Relaxed point defects in Cu2CdSnTe4 (I-42m)

Each is one defect in a periodic cell, named by the atoms that it adds and removes. Nearby atoms may have rearranged, and its site needn't be the most stable one. Unless it was free, the lattice is the bulk crystal's, which may come from another functional.

One interstitial Fe atom (Cd6Cu12FeSn6Te24, charge +2, atomic moments summing to 3.8 μB), relaxed in r2SCAN+rVV10:
49
Lattice="3.1077 -9.323 -6.1518 3.1077 9.323 -6.1518 9.323 -3.1077 6.1518" pbc="T T T"
Cu 6.232 -3.091 -9.242
Cu 9.321 -0.037 -9.174
Cu 6.2 3.092 -9.224
Te 7.785 -4.667 -7.957
Te 10.868 -1.582 -7.88
Te 4.708 -1.527 -7.916
Te 7.775 1.556 -7.918
Te 4.676 4.673 -7.923
Sn 6.265 -6.174 -6.196
Sn 6.237 0.023 -6.167
Cd 3.129 3.094 -6.182
Sn 6.195 6.196 -6.155
Cd 9.267 -3.12 -6.138
Cd 3.244 -2.988 -6.056
Sn 12.345 -0.066 -6.087
Te 7.789 -7.81 -4.387
Te 4.699 -4.731 -4.398
Te 10.901 -4.688 -4.41
Te 13.967 -1.554 -4.396
Te 7.752 -1.519 -4.409
Te 4.699 1.559 -4.424
Te 10.887 1.579 -4.398
Te 7.789 4.693 -4.426
Te 4.686 7.777 -4.423
Cu 6.241 -3.134 -3.128
Cu 12.441 -3.122 -3.061
Cu 3.096 0.034 -3.131
Cu 9.327 0.017 -3.097
Cu 6.248 3.117 -3.107
Cu 9.353 -6.224 -3.025
Cu 9.308 6.22 -3.048
Te 7.798 -4.627 -1.757
Te 4.583 -1.64 -1.847
Te 10.883 -1.543 -1.797
Te 1.586 1.578 -1.755
Te 7.781 1.564 -1.765
Te 10.903 4.675 -1.79
Te 10.891 -7.767 -1.575
Cd 6.118 -0.099 -0.194
Sn 9.345 3.15 -0.057
Cd 12.429 -12.411 -0.005
Cd 6.225 -6.209 -0.02
Sn 9.366 -3.054 -0.046
Te 10.832 -4.61 1.739
Te 10.868 1.599 1.714
Te 7.754 -1.522 1.762
Fe 7.487 1.283 1.867
Cu 9.346 -6.211 3.071
Cu 9.342 0.052 3.106

One interstitial Fe atom (Cd6Cu12FeSn6Te24, charge +4, atomic moments summing to 3.7 μB), loosely relaxed in r2SCAN+rVV10:
49
Lattice="3.1077 -9.323 -6.1518 3.1077 9.323 -6.1518 9.323 -3.1077 6.1518" pbc="T T T"
Cd 6.223 -0.02 -12.241
Cu 6.206 -3.097 -9.277
Cu 6.206 3.079 -9.161
Te 7.751 -4.69 -7.976
Te 4.664 -1.563 -7.926
Te 7.793 1.526 -7.867
Te 4.661 4.66 -7.867
Te 10.85 -1.594 -7.757
Sn 6.087 -6.142 -6.292
Sn 6.197 0.001 -6.175
Cd 3.1 3.102 -6.119
Cd 9.306 3.123 -6.105
Sn 6.206 6.207 -6.141
Cd 9.116 -3.305 -5.987
Cd 3.255 -2.968 -6.003
Sn 12.409 -0.007 -5.954
Te 7.712 -7.766 -4.482
Te 4.659 -4.736 -4.353
Te 10.884 -4.734 -4.368
Te 7.719 -1.52 -4.387
Te 4.686 1.536 -4.405
Te 7.781 4.727 -4.37
Te 4.72 7.764 -4.36
Te 13.986 -1.579 -4.315
Te 10.857 1.585 -4.316
Fe 9.275 -9.369 -3.084
Cu 9.312 -6.326 -3.086
Cu 6.205 -3.13 -3.1
Cu 12.4 -3.131 -3.063
Cu 3.1 0.004 -3.12
Cu 9.301 -0.005 -3.074
Cu 6.244 3.114 -3.125
Cu 6.296 -9.333 -3.027
Cu 12.426 3.117 -3.011
Te 7.742 -4.718 -1.798
Te 4.609 -1.604 -1.783
Te 10.866 -1.549 -1.76
Te 1.505 1.507 -1.78
Te 7.766 1.569 -1.766
Te 10.868 -7.808 -1.655
Te 10.859 4.677 -1.708
Sn 9.393 -3.231 -0.137
Cd 6.197 -0.028 -0.114
Sn 9.31 3.097 -0.015
Te 7.795 -1.599 1.681
Te 10.817 -4.656 1.79
Te 10.825 1.564 1.756
Cu 6.226 -3.026 3.118
Cu 9.275 -0.011 3.058

One interstitial Fe atom (Cd6Cu12FeSn6Te24, atomic moments summing to 2.3 μB), relaxed in r2SCAN+rVV10:
49
Lattice="3.1077 -9.323 -6.1518 3.1077 9.323 -6.1518 9.323 -3.1077 6.1518" pbc="T T T"
Cu 6.203 -3.198 -9.179
Cu 9.215 0.091 -9.125
Te 7.739 -4.774 -7.88
Te 4.707 -1.561 -7.916
Te 7.756 1.668 -7.821
Te 4.745 4.839 -7.823
Te 10.779 -1.531 -7.749
Cd 3.113 -3.081 -6.157
Sn 6.239 0.002 -6.172
Cd 3.177 3.179 -6.221
Cd 3.161 -9.298 -6.085
Sn 6.162 -6.343 -6.147
Cd 9.238 -3.259 -6.093
Te 4.677 -4.667 -4.454
Te 4.697 1.576 -4.468
Te 7.822 -7.901 -4.396
Te 10.923 -4.702 -4.379
Te 7.841 -1.487 -4.432
Te 10.988 1.603 -4.355
Te 7.776 4.618 -4.367
Te 14.049 -1.506 -4.319
Te 4.679 7.731 -4.314
Cu 6.306 -3.137 -3.221
Cu 3.084 0.035 -3.215
Cu 9.357 -6.276 -3.08
Cu 12.477 -3.11 -3.079
Cu 9.427 0.021 -3.089
Cu 6.223 3.055 -3.051
Cu 3.098 -6.086 -3.008
Cu 9.231 6.197 -2.978
Te 4.692 -1.561 -2.025
Te 7.796 -4.667 -1.831
Te 10.93 -1.553 -1.758
Te 1.524 1.501 -1.827
Te 7.85 1.564 -1.785
Te 10.895 -7.787 -1.723
Te 10.866 4.71 -1.679
Cd 6.192 -0.043 -0.221
Cd 6.348 -6.169 0.039
Sn 9.252 -3.044 -0.034
Sn 3.314 -2.946 0.027
Sn 9.338 3.097 0.011
Sn 9.396 -9.308 0.072
Te 10.834 -4.623 1.668
Te 10.866 1.525 1.729
Te 7.612 -1.501 1.769
Fe 4.663 -1.421 1.926
Cu 9.363 -6.112 3.14
Cu 9.286 -0.004 3.065

One interstitial Fe atom (Cd6Cu12FeSn6Te24, charge +1, atomic moments summing to 2.9 μB), loosely relaxed in r2SCAN+rVV10:
49
Lattice="3.1077 -9.323 -6.1518 3.1077 9.323 -6.1518 9.323 -3.1077 6.1518" pbc="T T T"
Cu 6.252 -3.07 -9.245
Cu 9.332 -0.025 -9.159
Te 7.778 -4.665 -7.942
Te 10.865 -1.58 -7.855
Te 4.712 -1.52 -7.919
Te 7.778 1.566 -7.91
Te 4.685 4.672 -7.923
Sn 6.264 -6.244 -6.209
Sn 6.235 0.032 -6.165
Cd 3.121 3.105 -6.178
Sn 6.199 6.204 -6.156
Cd 9.267 -3.129 -6.119
Cd 3.224 -2.996 -6.08
Sn 12.372 -0.039 -6.09
Te 4.711 -4.726 -4.448
Te 10.929 -4.647 -4.398
Te 7.748 -1.513 -4.403
Te 13.996 -1.538 -4.402
Te 4.693 1.563 -4.418
Te 10.881 1.572 -4.389
Te 7.795 4.695 -4.436
Te 4.703 7.801 -4.427
Te 7.798 -7.765 -4.334
Cu 3.121 -6.206 -3.087
Cu 6.235 -3.147 -3.141
Cu 12.467 -3.088 -3.064
Cu 3.091 0.016 -3.147
Cu 9.325 0.014 -3.083
Cu 6.247 3.131 -3.106
Cu 9.407 -6.192 -3.037
Cu 9.299 6.21 -3.025
Te 4.585 -1.645 -1.857
Te 7.802 -4.64 -1.788
Te 10.88 -1.549 -1.779
Te 1.573 1.563 -1.795
Te 7.78 1.572 -1.765
Te 10.892 4.655 -1.771
Te 10.901 -7.772 -1.6
Cd 6.097 -0.094 -0.203
Cd 6.251 -6.195 -0.029
Sn 9.305 -3.053 -0.043
Sn 9.328 3.137 -0.03
Te 10.823 -4.617 1.709
Te 10.891 1.614 1.727
Te 7.763 -1.523 1.803
Fe 7.302 1.077 1.901
Cu 9.348 -6.213 3.071
Cu 9.369 0.07 3.092
Cd 9.331 -3.081 6.123
